Relaxed structures: TiAl3

Shear strain was applied to TiAl3 between [110] and [001]. The strain is the decrease of the right angle between them, in hundredths of a radian. Only the atoms relaxed in the strained cells.

TiAl3 (Pm-3m), relaxed in optB86b-vdW (VASP):
{"group": "Pm-3m", "cell": {"a": 3.965}, "sites": [["Al", "3c", 0, 0.5, 0.5], ["Ti", "1a", 0, 0, 0]]}

TiAl3 (Pm-3m), +1.5% shear strain between [110] and [001], relaxed in r2SCAN (our DFT code):
{"group": "C2/m", "cell": {"a": 5.594, "b": 5.594, "c": 3.956, "beta": 90.86}, "sites": [["Al", "2b", 0, 0.5, 0], ["Al", "4f", 0.25, 0.25, 0.5], ["Ti", "2a", 0, 0, 0]]}

TiAl3 (Pm-3m), +1.5% shear strain between [110] and [001], relaxed in PBEsol (our DFT code):
{"group": "C2/m", "cell": {"a": 5.584, "b": 5.584, "c": 3.948, "beta": 90.86}, "sites": [["Al", "2b", 0, 0.5, 0], ["Al", "4f", 0.25, 0.25, 0.5], ["Ti", "2a", 0, 0, 0]]}

TiAl3 (Pm-3m), +1.5% shear strain between [110] and [001], relaxed in TM (VASP):
{"group": "C2/m", "cell": {"a": 5.576, "b": 5.576, "c": 3.943, "beta": 90.86}, "sites": [["Al", "2b", 0, 0.5, 0], ["Al", "4f", 0.25, 0.25, 0.5], ["Ti", "2a", 0, 0, 0]]}

TiAl3 (Pm-3m), +1.5% shear strain between [110] and [001], relaxed in HSE06 (our DFT code):
{"group": "C2/m", "cell": {"a": 5.596, "b": 5.596, "c": 3.957, "beta": 90.86}, "sites": [["Al", "2b", 0, 0.5, 0], ["Al", "4f", 0.25, 0.25, 0.5], ["Ti", "2a", 0, 0, 0]]}

TiAl3 (Pm-3m), +1.5% shear strain between [110] and [001], relaxed in HSEsol (our DFT code):
{"group": "C2/m", "cell": {"a": 5.563, "b": 5.563, "c": 3.934, "beta": 90.86}, "sites": [["Al", "2b", 0, 0.5, 0], ["Al", "4f", 0.25, 0.25, 0.5], ["Ti", "2a", 0, 0, 0]]}

TiAl3 (Pm-3m), +3% shear strain between [110] and [001], relaxed in r2SCAN (our DFT code):
{"group": "C2/m", "cell": {"a": 5.595, "b": 5.594, "c": 3.956, "beta": 91.72}, "sites": [["Al", "2b", 0, 0.5, 0], ["Al", "4f", 0.25, 0.25, 0.5], ["Ti", "2a", 0, 0, 0]]}

TiAl3 (Pm-3m), +3% shear strain between [110] and [001], relaxed in PBEsol (our DFT code):
{"group": "C2/m", "cell": {"a": 5.584, "b": 5.584, "c": 3.949, "beta": 91.72}, "sites": [["Al", "2b", 0, 0.5, 0], ["Al", "4f", 0.25, 0.25, 0.5], ["Ti", "2a", 0, 0, 0]]}

TiAl3 (Pm-3m), +3% shear strain between [110] and [001], relaxed in TM (VASP):
{"group": "C2/m", "cell": {"a": 5.577, "b": 5.576, "c": 3.943, "beta": 91.72}, "sites": [["Al", "2b", 0, 0.5, 0], ["Al", "4f", 0.25, 0.25, 0.5], ["Ti", "2a", 0, 0, 0]]}

TiAl3 (Pm-3m), +3% shear strain between [110] and [001], relaxed in HSE06 (our DFT code):
{"group": "C2/m", "cell": {"a": 5.596, "b": 5.596, "c": 3.957, "beta": 91.72}, "sites": [["Al", "2b", 0, 0.5, 0], ["Al", "4f", 0.25, 0.25, 0.5], ["Ti", "2a", 0, 0, 0]]}

TiAl3 (Pm-3m), +3% shear strain between [110] and [001], relaxed in HSEsol (our DFT code):
{"group": "C2/m", "cell": {"a": 5.564, "b": 5.563, "c": 3.934, "beta": 91.72}, "sites": [["Al", "2b", 0, 0.5, 0], ["Al", "4f", 0.25, 0.25, 0.5], ["Ti", "2a", 0, 0, 0]]}

TiAl3 (Pm-3m), +4.5% shear strain between [110] and [001], relaxed in r2SCAN (our DFT code):
{"group": "C2/m", "cell": {"a": 5.596, "b": 5.594, "c": 3.957, "beta": 92.58}, "sites": [["Al", "2b", 0, 0.5, 0], ["Al", "4f", 0.25, 0.25, 0.5], ["Ti", "2a", 0, 0, 0]]}

TiAl3 (Pm-3m), +4.5% shear strain between [110] and [001], relaxed in PBEsol (our DFT code):
{"group": "C2/m", "cell": {"a": 5.585, "b": 5.584, "c": 3.949, "beta": 92.58}, "sites": [["Al", "2b", 0, 0.5, 0], ["Al", "4f", 0.25, 0.25, 0.5], ["Ti", "2a", 0, 0, 0]]}

TiAl3 (Pm-3m), +4.5% shear strain between [110] and [001], relaxed in optB86b-vdW (VASP):
{"group": "C2/m", "cell": {"a": 5.609, "b": 5.607, "c": 3.966, "beta": 92.58}, "sites": [["Al", "2b", 0, 0.5, 0], ["Al", "4f", 0.25, 0.25, 0.5], ["Ti", "2a", 0, 0, 0]]}

TiAl3 (Pm-3m), +4.5% shear strain between [110] and [001], relaxed in TM (VASP):
{"group": "C2/m", "cell": {"a": 5.578, "b": 5.576, "c": 3.944, "beta": 92.58}, "sites": [["Al", "2b", 0, 0.5, 0], ["Al", "4f", 0.25, 0.25, 0.5], ["Ti", "2a", 0, 0, 0]]}

TiAl3 (Pm-3m), +4.5% shear strain between [110] and [001], relaxed in HSE06 (our DFT code):
{"group": "C2/m", "cell": {"a": 5.597, "b": 5.596, "c": 3.958, "beta": 92.58}, "sites": [["Al", "2b", 0, 0.5, 0], ["Al", "4f", 0.25, 0.25, 0.5], ["Ti", "2a", 0, 0, 0]]}

TiAl3 (Pm-3m), +4.5% shear strain between [110] and [001], relaxed in HSEsol (our DFT code):
{"group": "C2/m", "cell": {"a": 5.565, "b": 5.563, "c": 3.935, "beta": 92.58}, "sites": [["Al", "2b", 0, 0.5, 0], ["Al", "4f", 0.25, 0.25, 0.5], ["Ti", "2a", 0, 0, 0]]}
